Relaxed crystal structures

PbSeO3 (P21/m), relaxed in PBE:
{"group": "P2_1/m", "cell": {"a": 4.6, "b": 5.674, "c": 6.959, "beta": 111.46}, "sites": [["Pb", "2e", 0.3171, 0.25, 0.695], ["Se", "2e", 0.0676, 0.25, 0.1598], ["O", "2e", 0.4017, 0.25, 0.1068], ["O", "4f", 0.1304, 0.0169, 0.3329]]}

Pb2O(SeO4) (C2/m), relaxed in PBE:
{"group": "C2/m", "cell": {"a": 14.252, "b": 5.861, "c": 7.346, "beta": 113.36}, "sites": [["Pb", "4i", 0.1408, 0, 0.1021], ["Pb", "4i", 0.5173, 0, 0.2585], ["Se", "4i", 0.1708, 0, 0.6572], ["O", "4i", 0.0972, 0, 0.4145], ["O", "4i", 0.2944, 0, 0.695], ["O", "8j", 0.1475, 0.23, 0.7679], ["O", "4g", 0, 0.2535, 0]]}

PbSeO3 (Pnma), relaxed in PBE:
{"group": "Pnma", "cell": {"a": 8.106, "b": 5.896, "c": 7.221}, "sites": [["Pb", "4c", 0.1588, 0.25, 0.1576], ["Se", "4c", 0.0177, 0.25, 0.6449], ["O", "4c", 0.1815, 0.25, 0.4957], ["O", "8d", 0.0661, 0.022, 0.7861]]}

PbSeO3 (P21/c), relaxed in PBE:
{"group": "P2_1/n", "cell": {"a": 6.995, "b": 7.387, "c": 7.265, "beta": 107.8}, "sites": [["Pb", "4e", 0.2762, 0.1138, 0.1269], ["Se", "4e", 0.2457, 0.168, 0.5861], ["O", "4e", 0.2181, 0.9974, 0.4189], ["O", "4e", 0.3863, 0.3224, 0.4947], ["O", "4e", 0.4146, 0.085, 0.7926]]}

PbSeO3 (Pnma), relaxed in PBE:
{"group": "Pnma", "cell": {"a": 12.999, "b": 5.658, "c": 4.56}, "sites": [["Pb", "4c", 0.1528, 0.75, 0.5057], ["Se", "4c", 0.0808, 0.25, 0.9853], ["O", "4c", 0.0531, 0.25, 0.3514], ["O", "8d", 0.1668, 0.0156, 0.9572]]}

PbSeO3 (Ama2), relaxed in PBE:
{"group": "Ama2", "cell": {"a": 5.655, "b": 13.204, "c": 4.524}, "sites": [["Pb", "4b", 0.25, 0.8423, 0.508], ["Se", "4b", 0.25, 0.0842, 1.0462], ["O", "4b", 0.25, 0.0615, 0.4161], ["O", "8c", 0.0151, 0.1689, 1.0082]]}

PbSeO3 (R3m), relaxed in PBE:
{"group": "R3m", "cell": {"a": 5.855, "c": 9.263}, "sites": [["Pb", "3a", 0, 0, 0.4357], ["Se", "3a", 0, 0, 0.021], ["O", "9b", 0.1529, 0.8471, 0.936]]}

PbSeO3 (Pc), relaxed in PBE:
{"group": "Pc", "cell": {"a": 6.901, "b": 5.704, "c": 9.127, "beta": 105.57}, "sites": [["Pb", "2a", 0.315, 0.5219, 0.333], ["Pb", "2a", 0.7149, 0.0271, 0.207], ["Se", "2a", 0.1806, -0.0051, 0.1088], ["Se", "2a", 0.8616, 0.526, 0.4699], ["O", "2a", 0.126, 0.9395, 0.2788], ["O", "2a", 0.3687, 0.2108, 0.1546], ["O", "2a", 0.3233, 0.7495, 0.0994], ["O", "2a", 0.9093, 0.5802, 0.6611], ["O", "2a", 0.6586, 0.7145, 0.398], ["O", "2a", 0.7446, 0.2556, 0.4468]]}

PbSeO3 (Cc), relaxed in PBE:
{"group": "Cc", "cell": {"a": 4.633, "b": 13.671, "c": 5.735, "beta": 86.25}, "sites": [["Pb", "4a", 0.5, 0.1536, 0.76], ["Se", "4a", 0.019, 0.0912, 0.2051], ["O", "4a", 0.3848, 0.0752, 0.1534], ["O", "4a", -0.0123, 0.1823, 0.4152], ["O", "4a", 0.958, 0.1555, -0.0482]]}

PbSeO3 (P21/c), relaxed in PBE:
{"group": "P2_1/n", "cell": {"a": 4.671, "b": 13.236, "c": 5.754, "beta": 85.13}, "sites": [["Pb", "4e", 0.5022, 0.1477, 0.321], ["Se", "4e", 0.9925, 0.0852, 0.7681], ["O", "4e", 0.3559, 0.0638, 0.714], ["O", "4e", 0.9698, 0.1788, 0.9777], ["O", "4e", 0.941, 0.1521, 0.5157]]}
